Relaxed point defects in ZrScFe4 (F-43m)

Each is one defect in a periodic cell, named by the atoms that it adds and removes. Nearby atoms may have rearranged, and its site needn't be the most stable one. Unless it was free, the lattice is the bulk crystal's, which may come from another functional.

One Sc vacancy (Fe32Sc7Zr8, net moment 58 μB), relaxed in r2SCAN:
47
Lattice="7.0701 0 -7.0701 -7.0701 -7.0701 0 0 7.0701 -7.0701" pbc="T T T"
Zr 0.122 0.122 -14.018
Zr 3.413 3.413 -14.018
Sc 5.303 5.303 -12.397
Fe 0.858 -0.912 -11.463
Fe -0.912 0.858 -11.463
Fe 4.447 2.677 -11.463
Fe 2.677 4.447 -11.463
Zr 3.413 0.122 -10.727
Zr 0.122 3.413 -10.727
Fe -0.887 -0.887 -9.718
Fe 0.858 0.858 -9.693
Fe 2.677 2.677 -9.693
Fe 4.422 4.422 -9.718
Sc 1.792 -1.768 -8.838
Sc 5.303 1.743 -8.838
Sc -1.768 1.792 -8.838
Sc 1.743 5.303 -8.838
Fe 0.858 -4.393 -7.982
Fe -0.887 -2.648 -7.957
Fe -2.648 -0.887 -7.957
Fe 4.421 -0.886 -7.956
Fe -4.393 0.858 -7.982
Fe 2.653 0.882 -7.953
Fe 0.882 2.653 -7.953
Fe -0.886 4.421 -7.956
Zr 0.001 0.001 -7.07
Zr 3.534 3.534 -7.07
Fe -0.912 -4.393 -6.212
Fe 0.858 -2.623 -6.212
Fe -4.393 -0.912 -6.212
Fe 2.653 -0.883 -6.188
Fe -2.623 0.858 -6.212
Fe 4.418 0.882 -6.188
Fe -0.883 2.653 -6.188
Fe 0.882 4.418 -6.188
Sc -1.768 -1.768 -5.278
Sc 1.768 1.768 -5.303
Fe -2.652 -4.417 -4.417
Fe -4.417 -2.652 -4.417
Fe 0.882 -0.883 -4.417
Fe -0.883 0.882 -4.417
Zr 3.534 0.001 -3.536
Zr 0.001 3.534 -3.536
Fe -4.417 -4.417 -2.652
Fe 0.882 0.882 -2.652
Fe -2.65 -2.65 -2.65
Fe -0.886 -0.886 -2.65

One Zr vacancy (Fe32Sc8Zr7, net moment 59 μB), relaxed in r2SCAN:
47
Lattice="7.0701 0 -7.0701 -7.0701 -7.0701 0 0 7.0701 -7.0701" pbc="T T T"
Zr 3.535 3.535 -14.111
Sc 1.617 1.617 -12.523
Sc 5.453 5.453 -12.523
Fe 4.413 2.658 -11.483
Fe 2.658 4.413 -11.483
Fe 0.911 -0.911 -11.442
Fe -0.911 0.911 -11.442
Zr 3.535 0.029 -10.605
Zr 0.029 3.535 -10.605
Zr 7.041 3.535 -10.605
Zr 3.535 7.041 -10.605
Fe -0.884 -0.884 -9.728
Fe 0.884 0.884 -9.728
Fe 2.658 2.658 -9.728
Fe 4.413 4.413 -9.728
Sc 1.766 -1.766 -8.836
Sc -1.766 1.766 -8.836
Sc 5.453 1.617 -8.687
Sc 1.617 5.453 -8.687
Fe 0.911 -4.372 -7.981
Fe -0.884 -2.658 -7.954
Fe -2.658 -0.884 -7.954
Fe 4.372 -0.911 -7.981
Fe -4.372 0.911 -7.981
Fe 2.658 0.884 -7.954
Fe 0.884 2.658 -7.954
Fe -0.911 4.372 -7.981
Zr 0 0 -7.07
Zr 3.535 3.535 -7.099
Fe -0.911 -4.372 -6.159
Fe 0.884 -2.658 -6.186
Fe -4.372 -0.911 -6.159
Fe 2.658 -0.884 -6.186
Fe -2.658 0.884 -6.186
Fe 4.372 0.911 -6.159
Fe -0.884 2.658 -6.186
Fe 0.911 4.372 -6.159
Sc -1.766 -1.766 -5.304
Sc 1.766 1.766 -5.304
Fe -2.66 -4.411 -4.411
Fe -4.411 -2.66 -4.411
Fe 0.884 -0.884 -4.412
Fe -0.884 0.884 -4.412
Fe -4.411 -4.411 -2.66
Fe -2.66 -2.66 -2.66
Fe -0.911 -0.911 -2.698
Fe 0.911 0.911 -2.698

One Fe vacancy (Fe31Sc8Zr8, net moment 54.1 μB), relaxed in r2SCAN:
47
Lattice="7.0701 0 -7.0701 -7.0701 -7.0701 0 0 7.0701 -7.0701" pbc="T T T"
Zr 0.009 0.009 -14.131
Zr 3.545 3.545 -14.139
Sc 1.783 1.783 -12.357
Sc 5.325 5.325 -12.392
Fe 0.882 -0.882 -11.484
Fe -0.882 0.882 -11.484
Fe 4.431 2.667 -11.473
Fe 2.667 4.431 -11.473
Zr 3.545 0.002 -10.595
Zr 0.002 3.545 -10.595
Fe -0.893 -0.893 -9.731
Fe 0.882 0.882 -9.724
Fe 2.667 2.667 -9.709
Sc 1.766 -1.774 -8.845
Sc 5.325 1.748 -8.815
Sc -1.774 1.766 -8.845
Sc 1.748 5.325 -8.815
Fe 0.882 -4.414 -7.952
Fe -0.893 -2.661 -7.963
Fe -2.661 -0.893 -7.963
Fe -4.414 0.882 -7.952
Fe 2.659 0.88 -7.957
Fe 0.88 2.659 -7.957
Fe 4.424 -0.879 -7.949
Fe -0.879 4.424 -7.949
Zr -0.013 -0.013 -7.083
Zr 3.516 3.516 -7.041
Fe -0.882 -4.414 -6.188
Fe 0.882 -2.654 -6.188
Fe -4.414 -0.882 -6.188
Fe 2.659 -0.887 -6.19
Fe -2.654 0.882 -6.188
Fe 4.417 0.882 -6.188
Fe -0.887 2.659 -6.19
Fe 0.882 4.417 -6.188
Sc -1.774 -1.774 -5.304
Sc 1.756 1.756 -5.314
Fe -2.658 -4.418 -4.418
Fe -4.418 -2.658 -4.418
Fe 0.88 -0.887 -4.411
Fe -0.887 0.88 -4.411
Zr 3.516 0.029 -3.555
Zr 0.029 3.516 -3.555
Fe -4.418 -4.418 -2.658
Fe -2.654 -2.654 -2.654
Fe 0.882 0.882 -2.654
Fe -0.879 -0.879 -2.647
